Relaxed structures: F-43m InAs(110) on R-3 CaSnO3(01-12)

4 cells of InAs(110) on 3 of CaSnO3(01-12), with [001] along [01-1-1]; the film is strained by −1.5% and −4.1% in the plane and +2.1% along its normal. The learned potential PET-MAD placed the film on the substrate, for up to three pairs of terminations. DFT then relaxed up to 6 Å on each side of the interface, with the rest of the substrate held and the rest of the film rigid, and the same atoms of each slab alone.

The interface (44 As, 30 Ca, 44 In, 90 O and 30 Sn atoms), relaxed in r2SCAN+rVV10:
238
Lattice="0 5.9958 0 -16.5107 0 0 0 0 57.6" pbc="T T F"
O -15.893 4.533 7.212
O -10.389 4.533 7.212
O -4.886 4.533 7.212
O -14.823 1.416 7.487
O -9.319 1.416 7.487
O -3.816 1.416 7.487
Ca -13.906 3.558 7.492
Ca -8.402 3.558 7.492
Ca -2.899 3.558 7.492
Sn -16.467 0.306 7.862
Sn -10.964 0.306 7.862
Sn -5.46 0.306 7.862
O -12.169 1.908 8.287
O -6.665 1.908 8.287
O -1.162 1.908 8.287
O -12.708 5.287 8.545
O -7.205 5.287 8.545
O -1.701 5.287 8.545
Sn -13.782 0.902 9.244
Sn -8.279 0.902 9.244
Sn -2.775 0.902 9.244
Ca -11.048 3.626 9.359
Ca -5.545 3.626 9.359
Ca -0.041 3.626 9.359
O -15.557 5.937 9.673
O -10.053 5.937 9.673
O -4.55 5.937 9.673
O -14.406 2.862 9.794
O -8.903 2.862 9.794
O -3.399 2.862 9.794
O -13.08 0.979 11.181
O -7.576 0.979 11.181
O -2.072 0.979 11.181
O -11.963 3.858 11.462
O -6.46 3.858 11.462
O -0.956 3.858 11.462
Ca -11.028 0.103 11.665
Ca -5.524 0.103 11.665
Ca -0.021 0.103 11.665
Sn -13.761 2.901 11.743
Sn -8.258 2.901 11.743
Sn -2.754 2.901 11.743
O -14.883 4.468 12.44
O -9.379 4.468 12.44
O -3.876 4.468 12.44
O -15.387 1.834 12.615
O -9.883 1.834 12.615
O -4.38 1.834 12.615
Sn -11.007 3.411 13.302
Sn -5.504 3.411 13.302
Sn 0 3.411 13.302
Ca -13.759 0.2 13.435
Ca -8.255 0.2 13.435
Ca -2.752 0.2 13.435
O -12.797 2.445 13.593
O -7.294 2.445 13.593
O -1.79 2.445 13.593
O -11.673 5.351 13.852
O -6.17 5.351 13.852
O -0.666 5.351 13.852
O -15.845 3.477 15.244
O -10.341 3.477 15.244
O -4.838 3.477 15.244
O -14.721 0.387 15.503
O -9.217 0.387 15.503
O -3.713 0.387 15.503
Ca -13.759 2.633 15.662
Ca -8.255 2.633 15.662
Ca -2.752 2.633 15.662
Sn -11.007 5.417 15.795
Sn -5.504 5.417 15.795
Sn 0 5.417 15.795
O -12.131 0.999 16.481
O -6.628 0.999 16.481
O -1.124 0.999 16.481
O -12.635 4.36 16.657
O -7.131 4.36 16.657
O -1.628 4.36 16.657
Sn -13.759 5.937 17.344
Sn -8.255 5.937 17.344
Sn -2.752 5.937 17.344
Ca -11.007 2.726 17.477
Ca -5.504 2.726 17.477
Ca 0 2.726 17.477
O -15.549 4.971 17.635
O -10.046 4.971 17.635
O -4.542 4.971 17.635
O -14.425 1.881 17.894
O -8.921 1.881 17.894
O -3.418 1.881 17.894
O -13.093 0.007 19.286
O -7.589 0.007 19.286
O -2.086 0.007 19.286
O -11.969 2.913 19.545
O -6.465 2.913 19.545
O -0.962 2.913 19.545
Ca -11.007 5.158 19.703
Ca -5.504 5.158 19.703
Ca 0 5.158 19.703
Sn -13.759 1.947 19.837
Sn -8.255 1.947 19.837
Sn -2.752 1.947 19.837
O -14.883 3.524 20.523
O -9.379 3.524 20.523
O -3.876 3.524 20.523
O -15.387 0.89 20.699
O -9.883 0.89 20.699
O -4.38 0.89 20.699
Sn -16.506 2.46 21.39
Sn -11.011 2.463 21.392
Sn -5.508 2.458 21.363
Ca -2.712 5.242 21.493
Ca -13.774 5.252 21.513
Ca -8.255 5.263 21.507
O -12.806 1.508 21.694
O -7.311 1.503 21.661
O -1.8 1.52 21.686
O -6.175 4.403 21.932
O -0.601 4.437 21.916
O -11.682 4.423 21.99
O -15.767 2.514 23.282
O -10.366 2.495 23.317
O -4.891 2.463 23.279
O -3.654 5.439 23.527
O -14.62 5.46 23.62
O -9.251 5.568 23.568
Ca -8.229 1.754 23.696
Ca -13.7 1.684 23.797
Ca -2.832 1.669 23.757
Sn -5.412 4.448 23.843
Sn -16.446 4.484 23.848
Sn -11.013 4.468 23.928
O -6.551 0.064 24.53
O -1.096 0.055 24.58
O -1.584 3.381 24.561
O -7.065 3.422 24.706
O -12.1 0.056 24.859
O -12.571 3.395 24.851
Sn -8.189 5.011 25.262
Sn -2.692 4.919 25.355
O -9.806 3.846 25.485
O -4.342 3.781 25.494
Sn -13.806 4.942 25.507
Ca -0.047 1.879 25.551
O -15.524 3.88 25.589
Ca -5.508 1.848 25.693
Ca -10.8 1.834 25.762
O -3.538 0.687 26.107
O -14.795 0.615 26.278
O -8.7 0.693 26.283
As -5.985 4.567 27.885
As -1.606 4.582 27.889
In -15.758 5.792 28.075
In -3.788 0.037 28.183
As -13.834 4.11 28.169
As -10.004 4.16 28.214
In -8.153 5.993 28.356
In -11.936 5.598 28.985
In -1.705 3.14 30.136
As -16.212 1.432 30.184
As -3.851 1.676 30.239
In -5.91 3.329 30.186
As -7.873 1.603 30.387
In -14.15 2.919 30.506
As -11.96 1.569 30.597
In -9.901 3.171 30.585
As -1.736 4.504 32.45
In -16.235 0.141 32.512
In -3.753 0.192 32.468
As -5.783 4.547 32.528
In -7.797 0.159 32.561
As -14.165 4.542 32.557
In -12.058 0.032 32.678
As -9.901 4.638 32.69
As -16.156 1.56 34.752
As -12.028 1.56 34.752
As -7.9 1.56 34.752
As -3.773 1.56 34.752
In -14.092 3.127 34.752
In -9.964 3.127 34.752
In -5.837 3.127 34.752
In -1.709 3.127 34.752
In -16.156 0.129 36.949
In -12.028 0.129 36.949
In -7.9 0.129 36.949
In -3.773 0.129 36.949
As -14.092 4.557 36.949
As -9.964 4.557 36.949
As -5.837 4.557 36.949
As -1.709 4.557 36.949
As -16.156 1.56 39.147
As -12.028 1.56 39.147
As -7.9 1.56 39.147
As -3.773 1.56 39.147
In -14.092 3.127 39.146
In -9.964 3.127 39.146
In -5.837 3.127 39.146
In -1.709 3.127 39.146
In -16.156 0.129 41.344
In -12.028 0.129 41.344
In -7.9 0.129 41.344
In -3.773 0.129 41.344
As -14.092 4.557 41.344
As -9.964 4.557 41.344
As -5.837 4.557 41.344
As -1.709 4.557 41.344
As -16.156 1.56 43.541
As -12.028 1.56 43.541
As -7.9 1.56 43.541
As -3.773 1.56 43.541
In -14.092 3.127 43.541
In -9.964 3.127 43.541
In -5.837 3.127 43.541
In -1.709 3.127 43.541
In -16.154 0.101 45.697
In -12.026 0.101 45.697
In -7.899 0.101 45.697
In -3.771 0.101 45.697
As -14.09 4.522 45.765
As -9.962 4.522 45.765
As -5.834 4.522 45.765
As -1.706 4.522 45.765
As -16.149 1.566 47.882
As -12.021 1.566 47.882
As -7.893 1.566 47.882
As -3.766 1.566 47.882
In -14.085 3.138 48.027
In -9.957 3.138 48.027
In -5.83 3.138 48.027
In -1.702 3.138 48.027
In -16.157 5.675 49.644
In -12.03 5.675 49.644
In -7.902 5.675 49.644
In -3.774 5.675 49.644
As -14.091 4.331 50.403
As -9.964 4.331 50.403
As -5.836 4.331 50.403
As -1.708 4.331 50.403

The strained slab of F-43m InAs(110) alone (44 As and 44 In atoms), relaxed in r2SCAN+rVV10:
88
Lattice="0 5.9958 0 -16.5107 0 0 0 0 35.84" pbc="T T F"
As -14.095 4.326 6.664
As -9.967 4.326 6.664
As -5.84 4.325 6.663
As -1.712 4.326 6.663
In -16.159 5.668 7.424
In -12.032 5.668 7.424
In -7.904 5.668 7.424
In -3.776 5.667 7.424
In -14.093 3.135 9.04
In -9.965 3.136 9.039
In -5.838 3.136 9.039
In -1.709 3.136 9.039
As -16.157 1.561 9.183
As -12.03 1.561 9.183
As -7.902 1.56 9.183
As -3.774 1.562 9.182
As -14.093 4.519 11.305
As -9.966 4.519 11.305
As -5.837 4.519 11.305
As -1.709 4.519 11.305
In -16.156 0.1 11.368
In -12.03 0.1 11.368
In -7.901 0.1 11.368
In -3.773 0.1 11.368
As -16.159 1.555 13.526
As -12.031 1.555 13.526
As -7.903 1.555 13.526
As -3.776 1.555 13.526
In -14.095 3.122 13.526
In -9.967 3.122 13.526
In -5.84 3.122 13.526
In -1.712 3.122 13.526
In -16.159 0.124 15.723
In -12.031 0.124 15.723
In -7.903 0.124 15.723
In -3.776 0.124 15.723
As -14.095 4.553 15.723
As -9.967 4.553 15.723
As -5.84 4.553 15.723
As -1.712 4.553 15.723
As -16.159 1.555 17.921
As -12.031 1.555 17.921
As -7.903 1.555 17.921
As -3.776 1.555 17.921
In -14.095 3.122 17.92
In -9.967 3.122 17.92
In -5.84 3.122 17.92
In -1.712 3.122 17.92
In -16.159 0.124 20.118
In -12.031 0.124 20.118
In -7.903 0.124 20.118
In -3.776 0.124 20.118
As -14.095 4.553 20.118
As -9.967 4.553 20.118
As -5.84 4.553 20.118
As -1.712 4.553 20.118
As -16.159 1.555 22.315
As -12.031 1.555 22.315
As -7.903 1.555 22.315
As -3.776 1.555 22.315
In -14.095 3.122 22.315
In -9.967 3.122 22.315
In -5.84 3.122 22.315
In -1.712 3.122 22.315
In -16.157 0.097 24.471
In -12.029 0.097 24.471
In -7.902 0.097 24.471
In -3.774 0.097 24.471
As -14.093 4.518 24.539
As -9.965 4.518 24.539
As -5.837 4.518 24.539
As -1.71 4.518 24.539
As -16.152 1.562 26.657
As -12.024 1.562 26.657
As -7.896 1.562 26.657
As -3.769 1.562 26.657
In -14.088 3.134 26.801
In -9.96 3.134 26.801
In -5.832 3.134 26.801
In -1.705 3.134 26.801
In -16.16 5.67 28.418
In -12.033 5.67 28.418
In -7.905 5.67 28.418
In -3.777 5.67 28.418
As -14.094 4.327 29.177
As -9.967 4.327 29.177
As -5.839 4.327 29.177
As -1.711 4.327 29.177
